Relaxed structures: In0.625Ga0.375As0.8125P0.1875/In0.3125Al0.6875As on InP(001)

Each layer is strained to the substrate's lattice, and an alloy is one quasirandom cell.

A superlattice of the two layers (Al15As43Ga9In24P5), relaxed in r2SCAN:
96
Lattice="8.3226 0 0 0 8.3226 0 0 0 34.7517" pbc="T T T"
In 0.019 4.215 0.791
Ga 4.143 4.24 0.788
In 8.302 8.245 0.788
In 4.182 8.245 0.854
As 6.14 4.265 2.221
As 2.183 4.289 2.262
P 6.262 8.198 2.327
As 2.059 8.193 2.368
In 2.122 2.111 3.71
In 6.203 2.06 3.662
Ga 6.255 6.244 3.705
Ga 2.059 6.206 3.786
P 8.304 6.142 5.032
As 4.173 6.249 5.131
As 8.31 2.18 5.171
As 4.175 2.068 5.299
Ga 8.311 4.237 6.484
In 8.319 8.252 6.52
Ga 4.171 4.204 6.553
Ga 4.164 8.276 6.58
As 2.061 4.196 7.871
As 6.26 4.195 7.877
As 2.172 8.304 7.991
As 6.149 8.306 7.996
In 2.111 2.123 9.496
In 6.21 2.129 9.488
In 2.069 6.214 9.534
In 6.251 6.209 9.526
As 8.314 2.054 11.026
P 8.314 6.26 10.984
As 4.169 2.194 11.145
As 4.166 6.14 11.083
In 8.313 4.222 12.478
Ga 4.166 4.212 12.566
In 8.277 8.248 12.565
In 4.204 8.288 12.571
As 2.15 4.261 13.966
As 6.167 4.261 13.99
As 2.085 8.225 14.086
P 6.234 8.21 14.105
In 6.208 2.067 15.448
In 2.113 2.119 15.471
Ga 2.064 6.205 15.466
Ga 6.25 6.246 15.464
P 0.009 6.218 16.728
As 4.142 6.147 16.855
As 8.318 2.09 16.953
As 4.166 2.178 17.07
In 0.034 8.212 18.335
Al 4.143 4.223 18.414
In 0.016 4.263 18.372
In 4.128 8.261 18.416
As 6.153 4.293 19.819
As 2.165 4.193 19.914
As 6.265 8.204 19.888
As 2.058 8.302 20.006
Al 2.084 2.101 21.293
In 6.244 2.101 21.269
Al 2.093 6.229 21.333
Al 6.232 6.233 21.3
As 4.182 6.244 22.679
As 8.304 6.229 22.662
As 0.094 2.091 22.752
As 4.071 2.082 22.751
Al 4.168 4.185 24.054
Al 8.318 4.186 24.058
Al 4.167 8.301 24.056
Al 8.319 8.295 24.059
As 6.23 0.003 25.448
As 6.243 4.157 25.429
As 2.082 4.268 25.361
As 2.092 8.216 25.381
In 2.098 2.092 26.816
Al 6.23 2.093 26.82
Al 2.095 6.23 26.814
Al 6.23 6.228 26.813
As 0.012 6.249 28.124
As 8.226 2.067 28.23
As 4.151 6.143 28.189
As 4.264 2.177 28.295
In 0.013 4.187 29.732
Al 4.161 4.188 29.708
In 4.162 8.293 29.708
In 0.008 8.289 29.769
As 2.194 4.146 31.222
As 6.138 4.264 31.153
As 2.116 0.014 31.338
As 6.218 8.225 31.289
Al 2.119 6.214 32.604
Al 6.206 6.202 32.631
Al 2.128 2.108 32.674
In 6.196 2.123 32.671
As 0.004 6.218 33.878
As 4.158 6.159 34.009
As 0.099 2.081 34.053
As 4.064 2.164 34.207
